Relaxed structures from a DFT study of these cases:
- tricarbonyl(trimethylenemethane)ruthenium adsorbed on a full inhibitor layer of thiophene (bound by thiophene → C4H3S* + ½ H2; 3.9 per nm²) on bare TiN(100)
- the reaction Ru(tmm)(CO)3 → Ru(tmm)(CO)2* + CO* (Ru(tmm)(CO)3 = tricarbonyl(trimethylenemethane)ruthenium) at a full inhibitor layer of thiophene (bound by thiophene → C4H3S* + ½ H2; 3.9 per nm²) on bare TiN(100)
- the reaction [C4H3S]* + Ru(tmm)(CO)3 → [C4H3S]Ru(tmm)(CO)2* + CO (Ru(tmm)(CO)3 = tricarbonyl(trimethylenemethane)ruthenium) at a full inhibitor layer of thiophene (bound by thiophene → C4H3S* + ½ H2; 3.9 per nm²) on bare TiN(100)
- tricarbonyl(trimethylenemethane)ruthenium adsorbed on a full inhibitor layer of thiophene (bound by thiophene → C4H3S* + ½ H2; 3.9 per nm²), less one molecule per cell, on bare TiN(100)
- the reaction [C4H3S]* + Ru(tmm)(CO)3 → [C4H3S]Ru(tmm)(CO)2* + CO (Ru(tmm)(CO)3 = tricarbonyl(trimethylenemethane)ruthenium) at a full inhibitor layer of thiophene (bound by thiophene → C4H3S* + ½ H2; 3.9 per nm²), less one molecule per cell, on bare TiN(100)
- the reaction Ru(tmm)(CO)3 → Ru(tmm)(CO)2* + CO* (Ru(tmm)(CO)3 = tricarbonyl(trimethylenemethane)ruthenium) at a full inhibitor layer of thiophene (bound by thiophene → C4H3S* + ½ H2; 3.9 per nm²), less one molecule per cell, on bare TiN(100)

They can include metastable forms and reference structures, such as a clean host or a free molecule. Learned potentials proposed many of the starting structures, and made any amorphous part.

A slab (C31H24N80O3RuS6Ti80), relaxed in r2SCAN+rVV10 with the first 80 atoms held:
225
Lattice="13.3585 0 0 0 13.3585 0 0 0 27.5" pbc="T T F"
N 0 0 6
N 6.679 0 6
Ti 4.676 0.668 6
Ti 11.355 0.668 6
N 2.672 1.336 6
N 9.351 1.336 6
Ti 0.668 2.004 6
Ti 7.347 2.004 6
N 5.343 2.672 6
N 12.023 2.672 6
Ti 3.34 3.34 6
Ti 10.019 3.34 6
N 1.336 4.008 6
N 8.015 4.008 6
Ti 6.011 4.676 6
Ti 12.691 4.676 6
N 4.008 5.343 6
N 10.687 5.343 6
Ti 2.004 6.011 6
Ti 8.683 6.011 6
N 0 6.679 6
N 6.679 6.679 6
Ti 4.676 7.347 6
Ti 11.355 7.347 6
N 2.672 8.015 6
N 9.351 8.015 6
Ti 0.668 8.683 6
Ti 7.347 8.683 6
N 5.343 9.351 6
N 12.023 9.351 6
Ti 3.34 10.019 6
Ti 10.019 10.019 6
N 1.336 10.687 6
N 8.015 10.687 6
Ti 6.011 11.355 6
Ti 12.691 11.355 6
N 4.008 12.023 6
N 10.687 12.023 6
Ti 2.004 12.691 6
Ti 8.683 12.691 6
Ti 0 0 8.112
Ti 6.679 0 8.112
N 4.676 0.668 8.112
N 11.355 0.668 8.112
Ti 2.672 1.336 8.112
Ti 9.351 1.336 8.112
N 0.668 2.004 8.112
N 7.347 2.004 8.112
Ti 5.343 2.672 8.112
Ti 12.023 2.672 8.112
N 3.34 3.34 8.112
N 10.019 3.34 8.112
Ti 1.336 4.008 8.112
Ti 8.015 4.008 8.112
N 6.011 4.676 8.112
N 12.691 4.676 8.112
Ti 4.008 5.343 8.112
Ti 10.687 5.343 8.112
N 2.004 6.011 8.112
N 8.683 6.011 8.112
Ti 0 6.679 8.112
Ti 6.679 6.679 8.112
N 4.676 7.347 8.112
N 11.355 7.347 8.112
Ti 2.672 8.015 8.112
Ti 9.351 8.015 8.112
N 0.668 8.683 8.112
N 7.347 8.683 8.112
Ti 5.343 9.351 8.112
Ti 12.023 9.351 8.112
N 3.34 10.019 8.112
N 10.019 10.019 8.112
Ti 1.336 10.687 8.112
Ti 8.015 10.687 8.112
N 6.011 11.355 8.112
N 12.691 11.355 8.112
Ti 4.008 12.023 8.112
Ti 10.687 12.023 8.112
N 2.004 12.691 8.112
N 8.683 12.691 8.112
N 0 0.002 10.241
Ti 4.676 0.686 10.219
Ti 11.366 0.665 10.228
N 2.672 1.335 10.247
N 9.353 1.34 10.247
Ti 0.675 1.993 10.237
Ti 7.348 2.02 10.236
N 5.345 2.671 10.243
Ti 3.348 3.324 10.231
Ti 9.998 3.315 10.245
N 1.338 4.006 10.248
Ti 6.025 4.666 10.225
Ti 12.693 4.701 10.233
N 4.009 5.349 10.247
Ti 1.982 6.017 10.216
Ti 4.72 7.366 10.231
Ti 11.379 7.352 10.248
N 2.671 8.014 10.247
Ti 7.318 8.668 10.227
N 5.34 9.351 10.246
N 12.02 9.357 10.216
Ti 3.352 10.01 10.216
Ti 10.043 10.005 10.247
N 8.023 10.688 10.246
Ti 6.003 11.321 10.218
Ti 12.692 11.359 10.241
N 4.003 12.025 10.247
Ti 1.983 12.707 10.232
Ti 8.695 12.732 10.223
N 6.678 13.356 10.244
N 12.023 2.679 10.251
N 8.019 4.012 10.252
N 10.679 5.34 10.254
Ti 8.665 6.015 10.25
N 0.001 6.682 10.252
N 6.682 6.671 10.258
N 9.35 8.013 10.258
Ti 0.626 8.68 10.259
N 1.335 10.685 10.254
N 10.686 12.022 10.251
Ti 6.677 0.01 12.239
Ti 12.021 2.662 12.245
Ti 4.019 5.34 12.236
Ti 2.667 8.019 12.241
Ti 8.016 10.69 12.232
N 4.678 0.63 12.275
N 11.373 0.667 12.338
Ti 2.675 1.336 12.3
N 3.336 3.358 12.328
Ti 1.333 4.024 12.29
Ti 8.013 3.996 12.31
N 5.986 4.647 12.277
N 12.685 4.67 12.324
Ti 10.702 5.346 12.304
N 2.045 6.015 12.277
N 8.689 6.021 12.335
N 11.345 7.336 12.345
Ti 9.346 8.02 12.262
Ti 12.015 9.35 12.347
N 3.309 10.029 12.284
Ti 1.334 10.699 12.283
N 6.027 11.366 12.319
N 12.685 11.366 12.301
Ti 4.02 12.008 12.252
Ti 10.69 12.035 12.253
N 2.022 12.693 12.319
N 8.678 12.684 12.338
N 0.667 2.018 12.365
N 7.336 2.001 12.356
Ti 5.339 2.677 12.44
N 10.025 3.336 12.376
Ti 0.001 6.698 12.434
N 4.669 7.348 12.381
N 0.7 8.682 12.368
N 7.346 8.687 12.373
N 9.989 10.034 12.361
Ti 0.01 0.01 12.461
Ti 9.349 1.335 12.465
Ti 6.672 6.694 12.469
Ti 5.345 9.357 12.453
C 4.995 2.256 14.52
C 0.471 6.375 14.537
C 12.104 9.387 14.473
C 4.947 9.724 14.53
C 9.396 1.175 14.605
O 10.773 5.482 14.582
C 6.672 6.115 14.566
C 0.169 13.003 14.567
S 3.323 1.985 14.927
S 0.751 4.697 14.928
S 7.804 4.842 14.906
H 8.078 8.468 14.941
S 1.367 11.826 15.027
H 3.666 8.088 15.133
H 9.073 10.031 15.061
C 10.726 6.464 15.214
S 5.296 11.259 15.253
H 10.045 3.085 15.393
H 1.196 8.203 15.434
C 4.09 9.055 15.38
S 8.988 13.032 15.364
C 5.751 1.651 15.498
H 6.835 1.653 15.471
C 1.181 7.118 15.455
C 8.806 9.065 15.482
C 9.735 2.068 15.607
C 5.78 6.127 15.619
O 12.278 9.463 15.613
H 11.912 0.587 15.653
H 4.972 6.839 15.682
C 12.739 13.244 15.672
C 1.839 5.021 16.229
C 3.658 1.062 16.342
Ru 10.606 7.95 16.313
C 7.068 4.341 16.375
C 1.932 6.369 16.412
C 5.01 1.013 16.535
C 6.008 5.158 16.638
C 3.775 9.731 16.587
C 0.775 11.643 16.631
C 4.362 10.964 16.663
H 2.278 4.226 16.81
H 8.097 6.876 16.781
C 13.084 12.496 16.834
C 9.655 1.552 16.929
C 8.862 8.913 16.899
C 9.256 0.242 16.96
H 2.862 0.667 16.956
H 7.477 3.537 16.966
H 2.515 6.814 17.21
H 10.177 10.611 17.21
C 8.76 7.534 17.325
H 1.249 10.976 17.334
H 5.473 0.534 17.39
H 3.139 9.324 17.365
H 5.409 5.076 17.537
H 4.296 11.689 17.458
C 11.782 7.199 17.598
C 9.843 9.656 17.603
H 9.889 2.125 17.818
H 12.576 12.595 17.786
H 9.103 12.965 17.82
O 12.423 6.71 18.413
H 8.885 7.31 18.379
H 9.971 9.491 18.665

A slab (C31H24N80O3RuS6Ti80), relaxed in r2SCAN+rVV10 with the first 80 atoms held:
225
Lattice="13.3585 0 0 0 13.3585 0 0 0 27.5" pbc="T T F"
N 0 0 6
N 6.679 0 6
Ti 4.676 0.668 6
Ti 11.355 0.668 6
N 2.672 1.336 6
N 9.351 1.336 6
Ti 0.668 2.004 6
Ti 7.347 2.004 6
N 5.343 2.672 6
N 12.023 2.672 6
Ti 3.34 3.34 6
Ti 10.019 3.34 6
N 1.336 4.008 6
N 8.015 4.008 6
Ti 6.011 4.676 6
Ti 12.691 4.676 6
N 4.008 5.343 6
N 10.687 5.343 6
Ti 2.004 6.011 6
Ti 8.683 6.011 6
N 0 6.679 6
N 6.679 6.679 6
Ti 4.676 7.347 6
Ti 11.355 7.347 6
N 2.672 8.015 6
N 9.351 8.015 6
Ti 0.668 8.683 6
Ti 7.347 8.683 6
N 5.343 9.351 6
N 12.023 9.351 6
Ti 3.34 10.019 6
Ti 10.019 10.019 6
N 1.336 10.687 6
N 8.015 10.687 6
Ti 6.011 11.355 6
Ti 12.691 11.355 6
N 4.008 12.023 6
N 10.687 12.023 6
Ti 2.004 12.691 6
Ti 8.683 12.691 6
Ti 0 0 8.112
Ti 6.679 0 8.112
N 4.676 0.668 8.112
N 11.355 0.668 8.112
Ti 2.672 1.336 8.112
Ti 9.351 1.336 8.112
N 0.668 2.004 8.112
N 7.347 2.004 8.112
Ti 5.343 2.672 8.112
Ti 12.023 2.672 8.112
N 3.34 3.34 8.112
N 10.019 3.34 8.112
Ti 1.336 4.008 8.112
Ti 8.015 4.008 8.112
N 6.011 4.676 8.112
N 12.691 4.676 8.112
Ti 4.008 5.343 8.112
Ti 10.687 5.343 8.112
N 2.004 6.011 8.112
N 8.683 6.011 8.112
Ti 0 6.679 8.112
Ti 6.679 6.679 8.112
N 4.676 7.347 8.112
N 11.355 7.347 8.112
Ti 2.672 8.015 8.112
Ti 9.351 8.015 8.112
N 0.668 8.683 8.112
N 7.347 8.683 8.112
Ti 5.343 9.351 8.112
Ti 12.023 9.351 8.112
N 3.34 10.019 8.112
N 10.019 10.019 8.112
Ti 1.336 10.687 8.112
Ti 8.015 10.687 8.112
N 6.011 11.355 8.112
N 12.691 11.355 8.112
Ti 4.008 12.023 8.112
Ti 10.687 12.023 8.112
N 2.004 12.691 8.112
N 8.683 12.691 8.112
N 0 0.003 10.241
Ti 4.675 0.684 10.22
Ti 11.365 0.665 10.228
N 2.672 1.335 10.247
N 9.353 1.34 10.247
Ti 0.675 1.993 10.237
Ti 7.347 2.021 10.236
N 5.345 2.67 10.243
Ti 3.348 3.324 10.231
Ti 9.997 3.315 10.245
N 1.338 4.006 10.247
Ti 6.026 4.666 10.226
Ti 12.693 4.701 10.233
N 4.009 5.349 10.247
Ti 1.982 6.017 10.215
Ti 4.72 7.366 10.232
Ti 11.379 7.352 10.248
N 2.671 8.015 10.247
Ti 7.318 8.667 10.226
N 5.34 9.351 10.246
N 12.021 9.357 10.216
Ti 3.352 10.011 10.216
Ti 10.043 10.005 10.247
N 8.023 10.688 10.246
Ti 6.003 11.322 10.218
Ti 12.693 11.36 10.241
N 4.003 12.025 10.248
Ti 1.984 12.707 10.234
Ti 8.695 12.731 10.222
N 6.679 13.356 10.244
N 12.023 2.679 10.251
N 8.019 4.012 10.251
N 10.679 5.34 10.254
Ti 8.665 6.015 10.25
N 0.001 6.683 10.252
N 6.682 6.671 10.259
N 9.35 8.013 10.258
Ti 0.626 8.68 10.259
N 1.335 10.685 10.254
N 10.686 12.022 10.251
Ti 6.678 0.011 12.238
Ti 12.02 2.662 12.245
Ti 4.018 5.341 12.236
Ti 2.667 8.02 12.242
Ti 8.017 10.691 12.232
N 4.679 0.63 12.276
N 11.372 0.667 12.338
Ti 2.675 1.335 12.3
N 3.336 3.358 12.328
Ti 1.332 4.024 12.289
Ti 8.013 3.995 12.31
N 5.986 4.647 12.279
N 12.684 4.67 12.324
Ti 10.702 5.346 12.303
N 2.045 6.015 12.276
N 8.689 6.021 12.334
N 11.345 7.336 12.345
Ti 9.345 8.02 12.261
Ti 12.014 9.348 12.348
N 3.308 10.029 12.282
Ti 1.333 10.7 12.282
N 6.028 11.366 12.317
N 12.684 11.365 12.301
Ti 4.021 12.007 12.258
Ti 10.69 12.034 12.253
N 2.021 12.692 12.323
N 8.679 12.684 12.337
N 0.666 2.018 12.364
N 7.336 2 12.356
Ti 5.339 2.677 12.441
N 10.025 3.336 12.376
Ti 0.002 6.698 12.433
N 4.669 7.347 12.382
N 0.699 8.683 12.368
N 7.346 8.687 12.374
Ti 5.349 9.354 12.448
N 9.989 10.034 12.361
Ti 0.008 0.011 12.461
Ti 9.35 1.334 12.464
Ti 6.672 6.692 12.471
C 4.991 2.257 14.521
C 0.474 6.377 14.536
C 12.105 9.386 14.475
C 4.939 9.732 14.521
C 9.386 1.173 14.605
O 10.777 5.481 14.583
C 6.681 6.115 14.572
C 0.15 13.008 14.567
S 3.318 1.989 14.924
S 0.758 4.699 14.926
S 7.811 4.836 14.899
H 8.087 8.474 14.948
S 1.347 11.838 15.041
H 3.709 8.069 15.145
H 9.083 10.036 15.07
C 10.735 6.465 15.212
S 5.224 11.298 15.212
H 10.041 3.077 15.401
C 1.192 7.121 15.448
H 1.208 8.206 15.426
C 4.099 9.052 15.378
S 8.968 13.029 15.358
C 5.743 1.655 15.504
H 6.827 1.654 15.48
C 8.816 9.069 15.489
H 11.884 0.596 15.636
C 9.725 2.061 15.61
C 5.803 6.13 15.637
O 12.285 9.466 15.614
H 5 6.846 15.712
C 12.712 13.255 15.666
C 1.858 5.025 16.216
C 3.646 1.071 16.343
Ru 10.619 7.951 16.312
C 7.089 4.336 16.375
C 1.952 6.372 16.398
C 4.997 1.022 16.541
C 3.75 9.743 16.568
C 4.291 10.998 16.622
C 0.747 11.665 16.644
C 6.037 5.157 16.651
H 2.303 4.23 16.794
H 8.111 6.876 16.783
C 13.051 12.515 16.834
C 9.636 1.543 16.931
C 8.877 8.912 16.906
C 9.231 0.234 16.956
H 2.847 0.681 16.956
H 7.501 3.528 16.959
H 2.543 6.817 17.19
H 10.194 10.609 17.218
C 8.776 7.532 17.328
H 5.457 0.544 17.399
H 3.125 9.33 17.351
H 1.216 11.002 17.353
H 4.19 11.736 17.4
H 5.448 5.077 17.557
C 11.794 7.191 17.593
C 9.86 9.653 17.609
H 9.868 2.112 17.823
H 12.537 12.618 17.782
H 9.073 12.956 17.814
O 12.431 6.694 18.406
H 8.906 7.306 18.38
H 9.992 9.484 18.67

A slab (C31H24N80O3RuS6Ti80), relaxed in r2SCAN+rVV10 with the first 80 atoms held:
225
Lattice="13.3585 0 0 0 13.3585 0 0 0 27.5" pbc="T T F"
N 0 0 6
N 6.679 0 6
Ti 4.676 0.668 6
Ti 11.355 0.668 6
N 2.672 1.336 6
N 9.351 1.336 6
Ti 0.668 2.004 6
Ti 7.347 2.004 6
N 5.343 2.672 6
N 12.023 2.672 6
Ti 3.34 3.34 6
Ti 10.019 3.34 6
N 1.336 4.008 6
N 8.015 4.008 6
Ti 6.011 4.676 6
Ti 12.691 4.676 6
N 4.008 5.343 6
N 10.687 5.343 6
Ti 2.004 6.011 6
Ti 8.683 6.011 6
N 0 6.679 6
N 6.679 6.679 6
Ti 4.676 7.347 6
Ti 11.355 7.347 6
N 2.672 8.015 6
N 9.351 8.015 6
Ti 0.668 8.683 6
Ti 7.347 8.683 6
N 5.343 9.351 6
N 12.023 9.351 6
Ti 3.34 10.019 6
Ti 10.019 10.019 6
N 1.336 10.687 6
N 8.015 10.687 6
Ti 6.011 11.355 6
Ti 12.691 11.355 6
N 4.008 12.023 6
N 10.687 12.023 6
Ti 2.004 12.691 6
Ti 8.683 12.691 6
Ti 0 0 8.112
Ti 6.679 0 8.112
N 4.676 0.668 8.112
N 11.355 0.668 8.112
Ti 2.672 1.336 8.112
Ti 9.351 1.336 8.112
N 0.668 2.004 8.112
N 7.347 2.004 8.112
Ti 5.343 2.672 8.112
Ti 12.023 2.672 8.112
N 3.34 3.34 8.112
N 10.019 3.34 8.112
Ti 1.336 4.008 8.112
Ti 8.015 4.008 8.112
N 6.011 4.676 8.112
N 12.691 4.676 8.112
Ti 4.008 5.343 8.112
Ti 10.687 5.343 8.112
N 2.004 6.011 8.112
N 8.683 6.011 8.112
Ti 0 6.679 8.112
Ti 6.679 6.679 8.112
N 4.676 7.347 8.112
N 11.355 7.347 8.112
Ti 2.672 8.015 8.112
Ti 9.351 8.015 8.112
N 0.668 8.683 8.112
N 7.347 8.683 8.112
Ti 5.343 9.351 8.112
Ti 12.023 9.351 8.112
N 3.34 10.019 8.112
N 10.019 10.019 8.112
Ti 1.336 10.687 8.112
Ti 8.015 10.687 8.112
N 6.011 11.355 8.112
N 12.691 11.355 8.112
Ti 4.008 12.023 8.112
Ti 10.687 12.023 8.112
N 2.004 12.691 8.112
N 8.683 12.691 8.112
Ti 4.677 0.687 10.212
Ti 11.362 0.673 10.245
N 2.668 1.338 10.242
Ti 0.654 1.984 10.24
Ti 7.345 2.023 10.237
N 5.346 2.67 10.244
Ti 3.357 3.322 10.222
Ti 10.009 3.306 10.249
N 1.339 4.004 10.245
Ti 6.023 4.663 10.22
Ti 12.693 4.69 10.237
N 4.008 5.348 10.245
Ti 1.981 6.029 10.222
Ti 8.658 6.015 10.238
N 0.002 6.681 10.245
N 6.679 6.671 10.248
Ti 11.386 7.347 10.233
Ti 4.712 7.361 10.229
Ti 0.647 8.679 10.229
Ti 7.318 8.674 10.227
N 5.34 9.35 10.244
N 12.018 9.363 10.243
Ti 3.35 9.999 10.23
Ti 10.013 10.017 10.245
N 1.338 10.687 10.239
Ti 6.017 11.321 10.22
Ti 12.694 11.378 10.236
N 4.005 12.02 10.242
Ti 1.982 12.709 10.222
Ti 8.695 12.722 10.229
N 6.679 13.357 10.244
N 13.354 0.002 10.25
N 9.351 1.337 10.256
N 12.021 2.678 10.25
N 8.021 4.009 10.255
N 10.68 5.339 10.25
N 2.675 8.013 10.251
N 9.352 8.013 10.256
N 8.018 10.687 10.252
N 10.685 12.025 10.252
Ti 6.671 0.01 12.236
Ti 1.328 4.024 12.238
Ti 4.021 5.341 12.233
Ti 10.704 5.345 12.243
Ti 4.019 12.007 12.227
N 4.671 0.629 12.273
N 11.37 0.664 12.343
Ti 2.679 1.341 12.294
Ti 12.016 2.654 12.307
N 3.332 3.361 12.315
Ti 8.009 4.003 12.311
N 5.987 4.647 12.279
N 2.034 5.994 12.299
N 8.701 6.016 12.332
Ti 2.661 8.007 12.266
Ti 9.367 8.008 12.259
N 0.669 8.71 12.315
N 7.353 8.67 12.326
Ti 12.014 9.362 12.282
Ti 1.338 10.696 12.265
Ti 8.002 10.68 12.284
N 6.008 11.384 12.3
N 12.68 11.354 12.313
Ti 10.685 12.028 12.275
N 2.025 12.695 12.297
N 8.666 12.68 12.307
N 0.676 2.016 12.358
N 7.332 2.003 12.369
Ti 5.339 2.681 12.439
N 10.012 3.347 12.379
N 12.699 4.689 12.363
Ti 0.005 6.717 12.414
Ti 6.69 6.7 12.444
N 4.667 7.339 12.367
N 11.36 7.35 12.357
Ti 5.314 9.334 12.441
N 3.333 10.018 12.369
N 10.008 10.02 12.375
Ti 0.016 0.011 12.46
Ti 9.327 1.338 12.469
C 4.944 2.23 14.513
O 11.982 2.746 14.535
C 6.688 6.2 14.532
C 0.652 6.912 14.516
C 5.589 9.641 14.548
C 9.356 0.95 14.611
O 11.966 9.582 14.632
C 0.291 12.998 14.587
H 1.636 8.827 14.739
S 3.254 2.018 14.902
S 1.41 11.701 14.892
S 7.767 4.908 14.959
S 7.24 9.869 15.024
S 9.629 12.651 15.036
O 10.134 7.239 15.057
C 1.508 7.815 15.114
C 11.801 3.648 15.252
H 6.743 1.409 15.383
C 5.659 1.47 15.412
S 0.733 5.46 15.481
C 5.723 6.261 15.514
C 10.836 6.424 15.478
H 4.93 7 15.485
H 3.716 10.086 15.525
C 4.799 10.093 15.582
C 11.756 9.71 15.738
C 9.375 1.668 15.791
H 9.239 2.744 15.81
C 13.004 13.249 15.778
H 12.242 0.654 15.872
C 3.534 0.911 16.195
C 2.179 7.362 16.299
C 4.878 0.749 16.365
C 6.901 4.444 16.374
Ru 11.845 5.11 16.396
C 6.86 10.594 16.537
C 0.938 11.454 16.527
C 5.85 5.295 16.555
C 1.846 6.095 16.653
C 5.505 10.605 16.71
C 9.815 12.937 16.715
H 2.717 0.5 16.77
H 2.898 7.963 16.845
C 0.009 12.401 16.865
C 9.617 0.91 16.97
H 7.222 3.625 16.998
H 5.307 0.124 17.138
H 1.403 10.709 17.155
H 7.629 10.909 17.225
H 5.183 5.231 17.406
H 10.02 12.137 17.41
H 2.207 5.498 17.475
H 5.025 10.967 17.612
H 9.948 3.718 17.909
C 10.297 4.743 17.899
H 9.526 5.503 17.933
H 12.953 12.489 17.862
H 9.633 1.324 17.972
H 12.248 2.973 18.244
C 12.563 4.009 18.217
C 12.033 6.374 18.252
H 11.307 7.175 18.315
H 0.242 4.201 18.465
C 11.594 5.031 18.453
H 13.061 6.635 18.475

A slab (C30H24N80O2RuS6Ti80), relaxed in r2SCAN+rVV10 with the first 80 atoms held:
223
Lattice="13.3585 0 0 0 13.3585 0 0 0 27.5" pbc="T T F"
N 0 0 6
N 6.679 0 6
Ti 4.676 0.668 6
Ti 11.355 0.668 6
N 2.672 1.336 6
N 9.351 1.336 6
Ti 0.668 2.004 6
Ti 7.347 2.004 6
N 5.343 2.672 6
N 12.023 2.672 6
Ti 3.34 3.34 6
Ti 10.019 3.34 6
N 1.336 4.008 6
N 8.015 4.008 6
Ti 6.011 4.676 6
Ti 12.691 4.676 6
N 4.008 5.343 6
N 10.687 5.343 6
Ti 2.004 6.011 6
Ti 8.683 6.011 6
N 0 6.679 6
N 6.679 6.679 6
Ti 4.676 7.347 6
Ti 11.355 7.347 6
N 2.672 8.015 6
N 9.351 8.015 6
Ti 0.668 8.683 6
Ti 7.347 8.683 6
N 5.343 9.351 6
N 12.023 9.351 6
Ti 3.34 10.019 6
Ti 10.019 10.019 6
N 1.336 10.687 6
N 8.015 10.687 6
Ti 6.011 11.355 6
Ti 12.691 11.355 6
N 4.008 12.023 6
N 10.687 12.023 6
Ti 2.004 12.691 6
Ti 8.683 12.691 6
Ti 0 0 8.112
Ti 6.679 0 8.112
N 4.676 0.668 8.112
N 11.355 0.668 8.112
Ti 2.672 1.336 8.112
Ti 9.351 1.336 8.112
N 0.668 2.004 8.112
N 7.347 2.004 8.112
Ti 5.343 2.672 8.112
Ti 12.023 2.672 8.112
N 3.34 3.34 8.112
N 10.019 3.34 8.112
Ti 1.336 4.008 8.112
Ti 8.015 4.008 8.112
N 6.011 4.676 8.112
N 12.691 4.676 8.112
Ti 4.008 5.343 8.112
Ti 10.687 5.343 8.112
N 2.004 6.011 8.112
N 8.683 6.011 8.112
Ti 0 6.679 8.112
Ti 6.679 6.679 8.112
N 4.676 7.347 8.112
N 11.355 7.347 8.112
Ti 2.672 8.015 8.112
Ti 9.351 8.015 8.112
N 0.668 8.683 8.112
N 7.347 8.683 8.112
Ti 5.343 9.351 8.112
Ti 12.023 9.351 8.112
N 3.34 10.019 8.112
N 10.019 10.019 8.112
Ti 1.336 10.687 8.112
Ti 8.015 10.687 8.112
N 6.011 11.355 8.112
N 12.691 11.355 8.112
Ti 4.008 12.023 8.112
Ti 10.687 12.023 8.112
N 2.004 12.691 8.112
N 8.683 12.691 8.112
N 6.679 0 10.245
Ti 4.676 0.688 10.216
Ti 11.359 0.671 10.245
Ti 0.653 1.98 10.247
Ti 7.345 2.024 10.235
N 5.347 2.672 10.24
N 12.023 2.677 10.249
Ti 3.358 3.321 10.226
Ti 10.012 3.307 10.248
N 1.34 4.001 10.248
Ti 6.023 4.666 10.221
Ti 12.698 4.69 10.236
N 4.008 5.347 10.246
N 10.681 5.337 10.249
Ti 1.982 6.027 10.222
Ti 8.657 6.016 10.232
N 0.003 6.68 10.244
N 6.678 6.673 10.247
Ti 11.383 7.336 10.223
Ti 4.708 7.361 10.233
Ti 0.661 8.673 10.22
Ti 7.317 8.674 10.229
N 5.339 9.35 10.246
N 12.018 9.362 10.245
Ti 3.35 9.999 10.234
Ti 10.001 10.027 10.239
N 1.338 10.688 10.243
Ti 6.019 11.322 10.22
Ti 12.693 11.391 10.228
N 4.005 12.02 10.246
N 10.684 12.026 10.249
Ti 1.986 12.709 10.228
Ti 8.699 12.718 10.232
N 13.357 0.004 10.251
N 2.668 1.337 10.25
N 9.35 1.338 10.257
N 8.022 4.01 10.255
N 2.677 8.012 10.253
N 9.352 8.015 10.253
N 8.015 10.688 10.251
Ti 6.67 0.013 12.236
Ti 1.332 4.021 12.243
Ti 4.022 5.342 12.234
Ti 10.703 5.349 12.24
Ti 9.366 8.015 12.25
Ti 12.013 9.353 12.235
Ti 4.015 12.005 12.233
N 4.675 0.631 12.282
N 11.366 0.67 12.319
Ti 2.679 1.33 12.301
Ti 12.015 2.656 12.305
N 3.332 3.357 12.323
Ti 8.016 4.007 12.306
N 5.994 4.654 12.286
N 2.036 5.99 12.292
N 8.707 6.019 12.324
Ti 2.656 8.005 12.274
N 0.659 8.712 12.308
N 7.353 8.672 12.329
Ti 1.336 10.702 12.263
Ti 8.001 10.681 12.292
N 12.678 11.349 12.308
N 6.006 11.388 12.287
Ti 10.683 12.02 12.292
N 2.027 12.688 12.326
N 8.661 12.68 12.311
N 0.674 2.008 12.377
N 7.338 2.006 12.366
Ti 5.342 2.69 12.429
N 10.012 3.349 12.375
N 12.7 4.689 12.361
Ti 0.004 6.714 12.41
Ti 6.693 6.699 12.447
N 4.669 7.338 12.376
N 11.36 7.353 12.358
Ti 5.312 9.329 12.437
N 3.326 10.017 12.378
N 10.017 10.014 12.384
Ti 0.002 0.004 12.463
Ti 9.319 1.336 12.473
C 5.02 2.315 14.512
O 11.969 2.764 14.512
C 6.778 6.238 14.54
C 0.707 6.904 14.497
C 5.584 9.733 14.53
C 9.42 0.911 14.605
C 0.148 12.981 14.595
H 1.685 8.825 14.708
S 9.905 12.636 14.919
S 3.363 2.015 14.956
S 7.896 4.977 14.968
S 7.239 10.017 14.973
S 0.353 11.296 14.982
C 1.588 7.803 15.064
O 10.414 7.331 15.225
C 11.866 3.655 15.257
C 5.815 1.689 15.445
H 6.897 1.695 15.38
S 0.854 5.432 15.43
H 5.072 7.075 15.547
H 3.71 10.307 15.451
C 4.796 10.314 15.501
C 5.872 6.344 15.57
C 11.057 6.462 15.621
C 0.342 0.322 15.766
H 0.268 1.402 15.812
C 9.535 1.587 15.802
H 9.307 2.645 15.888
C 2.33 7.333 16.2
C 3.757 1.042 16.325
C 6.861 10.939 16.38
C 5.113 1.001 16.475
C 7.116 4.583 16.453
Ru 12.027 5.055 16.457
C 2.031 6.056 16.547
C 6.067 5.434 16.65
C 5.507 10.965 16.553
C 0.743 11.556 16.638
C 10.338 12.893 16.557
H 3.065 7.937 16.721
H 2.991 0.61 16.947
C 10.032 0.825 16.896
C 0.648 12.891 16.912
H 7.633 11.346 17.015
H 7.483 3.806 17.104
H 10.731 12.101 17.176
H 5.603 0.486 17.292
H 2.443 5.446 17.335
H 0.934 10.736 17.315
H 5.025 11.439 17.399
H 5.452 5.409 17.542
H 10.157 1.209 17.902
H 0.779 13.299 17.909
H 10.155 3.629 17.972
C 10.538 4.642 18.004
H 9.795 5.422 18.12
H 12.448 2.798 18.155
C 12.793 3.825 18.174
H 0.487 3.973 18.388
C 12.339 6.195 18.378
C 11.866 4.857 18.514
H 11.641 7.012 18.517
H 0.023 6.414 18.572
